Relaxed structures from a DFT study of the reaction O-H* + O-ZnEt* → (O)2Zn* + C2H6 (later ligand exchange; following O-H* + ZnEt2 → O-ZnEt* + C2H6; the grafted Zn is bonded to one O and one OH of the surface) on hydroxylated monoclinic HfO2(-111), with 2.3 terminal OH and 2.3 bridging OH per nm²

They can include metastable forms and reference structures, such as a clean host or a free molecule. Learned potentials proposed many of the starting structures, and made any amorphous part.

A slab (C2H16Hf36O78Zn), relaxed in r2SCAN+rVV10 with the first 45 atoms held:
133
Lattice="11.8704 0 0 -4.9449 11.0328 0 0 0 27.5" pbc="T T F"
H 5.751 0.775 6.004
H 0.148 4.439 6
H 6.411 8.122 6.001
O 6.536 0.742 6.556
O 0.933 4.409 6.553
O 7.196 8.091 6.554
H 7.313 2.317 6.789
H 1.708 5.995 6.787
H -3.897 9.674 6.787
O 7.827 3.063 7.194
O 2.221 6.74 7.193
O -3.384 10.418 7.194
O 10.59 0.437 7.717
O 4.985 4.115 7.717
O -0.62 7.793 7.717
O 4.18 0.523 7.891
O -1.425 4.201 7.891
O 4.84 7.878 7.891
O 1.743 1.992 8.309
Hf 9.5 2.307 8.263
O 8.008 5.67 8.308
Hf 3.895 5.984 8.263
O 2.403 9.348 8.307
Hf -1.71 9.662 8.263
Hf 6.26 0.164 8.485
O 8.253 0.694 8.528
Hf 3.756 2.563 8.468
Hf 0.655 3.841 8.484
O 2.648 4.372 8.528
Hf -1.849 6.241 8.467
Hf 6.92 7.519 8.484
O -2.957 8.05 8.527
Hf 4.416 9.918 8.467
Hf 0.508 0.409 8.787
Hf 6.774 4.087 8.787
Hf 1.168 7.764 8.787
O 5.817 2.116 9.188
O 0.213 5.793 9.187
O 6.478 9.47 9.187
O -0.556 2.245 9.378
O 5.71 5.923 9.378
O 0.104 9.6 9.378
O 8.502 3.201 9.728
O 2.897 6.879 9.728
O -2.708 10.556 9.728
O 3.696 2.764 10.435
O -1.904 6.449 10.437
O 4.362 10.126 10.434
O 6.613 0.144 10.787
O 1.006 3.829 10.787
O 7.278 7.509 10.788
O 0.205 0.299 10.938
O 6.469 3.975 10.939
O 0.866 7.653 10.941
Hf 5.491 1.976 11.296
Hf -0.115 5.657 11.3
Hf 6.15 9.332 11.294
Hf -0.27 2.279 11.545
Hf 5.998 5.957 11.539
Hf 0.394 9.628 11.548
O 4.226 0.411 11.618
O -1.383 4.092 11.613
O 4.884 7.768 11.602
O 9.627 1.679 11.682
O 4.021 5.358 11.678
O -1.586 9.037 11.681
Hf -2.697 10.855 11.747
Hf 8.51 3.496 11.755
Hf 2.91 7.171 11.76
Hf 8.361 0.115 11.987
Hf 2.754 3.798 11.985
Hf -2.846 7.47 11.993
O 1.766 1.797 12.352
O 8.029 5.475 12.35
O 2.436 9.146 12.358
O 7.236 1.946 12.501
O 1.63 5.629 12.511
O -3.974 9.31 12.511
O 4.543 3.002 12.845
O -1.056 6.678 12.86
O 5.209 10.351 12.851
O -0.28 2.551 13.575
O 5.982 6.235 13.567
O 0.389 9.881 13.577
O 8.802 3.521 13.921
O 3.21 7.2 13.935
O -2.406 10.887 13.913
O 2.418 3.659 14.082
O -3.178 7.349 14.095
O 3.088 11.008 14.087
Hf 1.47 1.693 14.509
Hf 7.701 5.361 14.511
Hf 2.147 9.026 14.518
O 5.595 1.383 14.733
Hf 7.591 1.922 14.8
Hf 4.489 3.206 14.809
O -0.02 5.075 14.77
Hf 1.991 5.607 14.81
Hf -1.109 6.89 14.831
O 6.275 8.76 14.775
Hf -3.615 9.305 14.771
Hf 5.154 10.564 14.815
O 0.24 0.11 14.979
Hf -1.267 3.466 15.035
O 6.499 3.75 14.978
O 0.905 7.451 15.009
Hf -0.59 10.821 15.027
Hf 5.051 7.128 15.077
O 9.664 1.566 15.409
O 4.053 5.229 15.406
O -1.555 8.937 15.397
O 3.261 1.66 15.574
O -2.375 5.348 15.58
O 3.934 9.017 15.588
O 0.415 2.713 16.1
O 6.682 6.344 16.066
O 1.077 10.065 16.102
H 0.929 3.464 16.499
H 1.59 10.814 16.505
O 7.3 1.348 16.732
O 1.704 5.007 16.735
O -3.848 8.895 16.807
H 8.088 1.307 17.28
H 2.495 4.956 17.277
H -3.071 9.154 17.313
Zn 7.935 6.883 17.363
H -0.873 6.086 17.524
H -1.061 7.837 17.752
C -1.181 6.861 18.237
C -2.607 6.621 18.754
H -0.434 6.824 19.036
H 9.19 5.62 19.184
H -2.824 7.319 19.569

A slab (H10Hf36O78Zn), relaxed in r2SCAN+rVV10 with the first 45 atoms held:
125
Lattice="11.8704 0 0 -4.9449 11.0328 0 0 0 27.5" pbc="T T F"
H 5.751 0.775 6.004
H 0.148 4.439 6
H 6.411 8.122 6.001
O 6.536 0.742 6.556
O 0.933 4.409 6.553
O 7.196 8.091 6.554
H 7.313 2.317 6.789
H 1.708 5.995 6.787
H -3.897 9.674 6.787
O 7.827 3.063 7.194
O 2.221 6.74 7.193
O -3.384 10.418 7.194
O 10.59 0.437 7.717
O 4.985 4.115 7.717
O -0.62 7.793 7.717
O 4.18 0.523 7.891
O -1.425 4.201 7.891
O 4.84 7.878 7.891
O 1.743 1.992 8.309
Hf 9.5 2.307 8.263
O 8.008 5.67 8.308
Hf 3.895 5.984 8.263
O 2.403 9.348 8.307
Hf -1.71 9.662 8.263
Hf 6.26 0.164 8.485
O 8.253 0.694 8.528
Hf 3.756 2.563 8.468
Hf 0.655 3.841 8.484
O 2.648 4.372 8.528
Hf -1.849 6.241 8.467
Hf 6.92 7.519 8.484
O -2.957 8.05 8.527
Hf 4.416 9.918 8.467
Hf 0.508 0.409 8.787
Hf 6.774 4.087 8.787
Hf 1.168 7.764 8.787
O 5.817 2.116 9.188
O 0.213 5.793 9.187
O 6.478 9.47 9.187
O -0.556 2.245 9.378
O 5.71 5.923 9.378
O 0.104 9.6 9.378
O 8.502 3.201 9.728
O 2.897 6.879 9.728
O -2.708 10.556 9.728
O 3.703 2.773 10.432
O -1.91 6.459 10.438
O 4.366 10.127 10.435
O 6.62 0.147 10.787
O 1.005 3.83 10.781
O 7.279 7.502 10.791
O 0.202 0.299 10.939
O 6.476 3.98 10.94
O 0.863 7.655 10.939
Hf 5.493 1.975 11.296
Hf -0.122 5.658 11.293
Hf 6.159 9.329 11.295
Hf -0.267 2.279 11.545
Hf 6.001 5.955 11.543
Hf 0.393 9.634 11.547
O 4.223 0.414 11.595
O -1.386 4.091 11.602
O 4.887 7.764 11.605
O 9.631 1.676 11.698
O 4.026 5.359 11.685
Hf 2.907 7.172 11.749
O -1.583 9.038 11.699
Hf 8.513 3.497 11.755
Hf -2.7 10.853 11.75
Hf 8.364 0.11 11.989
Hf 2.753 3.799 11.978
Hf -2.857 7.479 12.013
O 1.767 1.801 12.343
O 8.035 5.473 12.374
O 2.441 9.143 12.351
O 7.241 1.95 12.504
O 1.625 5.63 12.499
O -3.973 9.311 12.507
O 4.545 2.997 12.843
O -1.073 6.673 12.852
O 5.209 10.314 12.862
O -0.271 2.573 13.572
O 6.001 6.241 13.578
O 0.425 9.942 13.564
O 8.809 3.533 13.933
O 3.201 7.192 13.914
O -2.379 10.923 13.919
O 2.423 3.663 14.071
O -3.2 7.352 14.138
O 3.1 11.012 14.087
Hf 1.482 1.709 14.503
Hf 7.725 5.352 14.534
Hf 2.139 9.036 14.507
O 5.611 1.397 14.743
Hf 7.603 1.922 14.802
Hf 4.496 3.208 14.806
O -0.017 5.07 14.752
Hf 1.975 5.603 14.799
Hf -1.11 6.894 14.811
Hf -3.55 9.36 14.839
Hf 5.17 10.559 14.818
O 0.236 0.13 14.914
O 6.299 8.732 14.896
Hf -1.255 3.467 15.045
O 6.507 3.759 14.981
Hf 4.989 7.111 15.032
O 0.911 7.449 14.987
Hf -0.571 10.835 15.041
O -1.462 8.917 15.281
O 9.678 1.559 15.404
O 4.039 5.235 15.396
O 3.276 1.681 15.576
O -2.359 5.351 15.61
O 3.924 9.002 15.568
O 0.423 2.714 16.101
O 1.099 10.068 16.101
O 6.575 6.25 16.159
H 0.936 3.463 16.507
H 1.615 10.813 16.506
O 7.32 1.35 16.734
O 1.695 5.017 16.729
O -3.633 9.179 16.822
Zn 7.424 7.634 16.908
H 8.111 1.31 17.278
H 2.486 4.967 17.272

A slab (H10Hf36O78Zn), relaxed in r2SCAN+rVV10 with the first 45 atoms held:
125
Lattice="11.8704 0 0 -4.9449 11.0328 0 0 0 27.5" pbc="T T F"
H 5.751 0.775 6.004
H 0.148 4.439 6
H 6.411 8.122 6.001
O 6.536 0.742 6.556
O 0.933 4.409 6.553
O 7.196 8.091 6.554
H 7.313 2.317 6.789
H 1.708 5.995 6.787
H -3.897 9.674 6.787
O 7.827 3.063 7.194
O 2.221 6.74 7.193
O -3.384 10.418 7.194
O 10.59 0.437 7.717
O 4.985 4.115 7.717
O -0.62 7.793 7.717
O 4.18 0.523 7.891
O -1.425 4.201 7.891
O 4.84 7.878 7.891
O 1.743 1.992 8.309
Hf 9.5 2.307 8.263
O 8.008 5.67 8.308
Hf 3.895 5.984 8.263
O 2.403 9.348 8.307
Hf -1.71 9.662 8.263
Hf 6.26 0.164 8.485
O 8.253 0.694 8.528
Hf 3.756 2.563 8.468
Hf 0.655 3.841 8.484
O 2.648 4.372 8.528
Hf -1.849 6.241 8.467
Hf 6.92 7.519 8.484
O -2.957 8.05 8.527
Hf 4.416 9.918 8.467
Hf 0.508 0.409 8.787
Hf 6.774 4.087 8.787
Hf 1.168 7.764 8.787
O 5.817 2.116 9.188
O 0.213 5.793 9.187
O 6.478 9.47 9.187
O -0.556 2.245 9.378
O 5.71 5.923 9.378
O 0.104 9.6 9.378
O 8.502 3.201 9.728
O 2.897 6.879 9.728
O -2.708 10.556 9.728
O 3.701 2.761 10.435
O -1.915 6.435 10.433
O 4.359 10.132 10.433
O 6.622 0.161 10.799
O 1.005 3.824 10.781
O 7.266 7.493 10.78
O 0.198 0.304 10.925
O 6.467 3.972 10.933
O 0.867 7.649 10.944
Hf 5.495 1.98 11.302
Hf -0.125 5.661 11.298
Hf 6.152 9.326 11.293
Hf -0.26 2.267 11.526
Hf 5.991 5.951 11.536
Hf 0.401 9.633 11.549
O 4.233 0.412 11.618
O -1.372 4.083 11.638
O 4.879 7.762 11.612
O 9.631 1.691 11.695
O 4.008 5.349 11.672
O -1.571 9.035 11.679
Hf -2.696 10.842 11.748
Hf 8.52 3.508 11.751
Hf 2.905 7.163 11.762
Hf 8.368 0.118 11.994
Hf 2.747 3.787 11.983
Hf -2.86 7.49 11.988
O 1.768 1.786 12.342
O 8.015 5.467 12.351
O 2.449 9.142 12.352
O 7.261 1.982 12.526
O 1.608 5.612 12.526
O -3.97 9.319 12.455
O 4.535 2.996 12.848
O -1.075 6.673 12.846
O 5.212 10.358 12.84
O -0.269 2.474 13.583
O 5.958 6.194 13.569
O 0.42 9.905 13.568
O 3.187 7.179 13.931
O -2.395 10.887 13.929
O 8.853 3.622 14.028
O 2.386 3.631 14.078
O -3.213 7.365 14.062
O 3.092 11.006 14.088
Hf 1.516 1.646 14.509
Hf 7.661 5.377 14.512
Hf 2.143 9.016 14.51
O 5.613 1.38 14.738
O 6.25 8.729 14.72
Hf 7.591 1.926 14.818
Hf 4.486 3.203 14.81
O -0.136 5.057 14.829
Hf 1.952 5.582 14.804
Hf -1.126 6.933 14.812
Hf 5.157 10.528 14.806
Hf -3.626 9.306 14.89
O 0.232 0.097 15.004
Hf -1.2 3.337 15.032
O 6.491 3.743 14.968
O 0.902 7.426 14.993
Hf -0.577 10.81 15.036
Hf 5.021 7.119 15.074
O -1.465 8.912 15.313
O 9.66 1.529 15.421
O 4.001 5.209 15.391
O 3.287 1.655 15.584
O 3.923 8.999 15.587
O -2.538 5.695 15.87
O 0.47 2.662 16.112
O 6.588 6.285 16.079
O 1.095 10.048 16.101
H 0.966 3.434 16.506
H 1.606 10.792 16.509
O 7.302 1.358 16.745
O 1.669 4.974 16.729
Zn 8.188 7.049 16.814
O -3.716 8.861 16.771
H 8.092 1.298 17.289
H 2.467 4.925 17.263
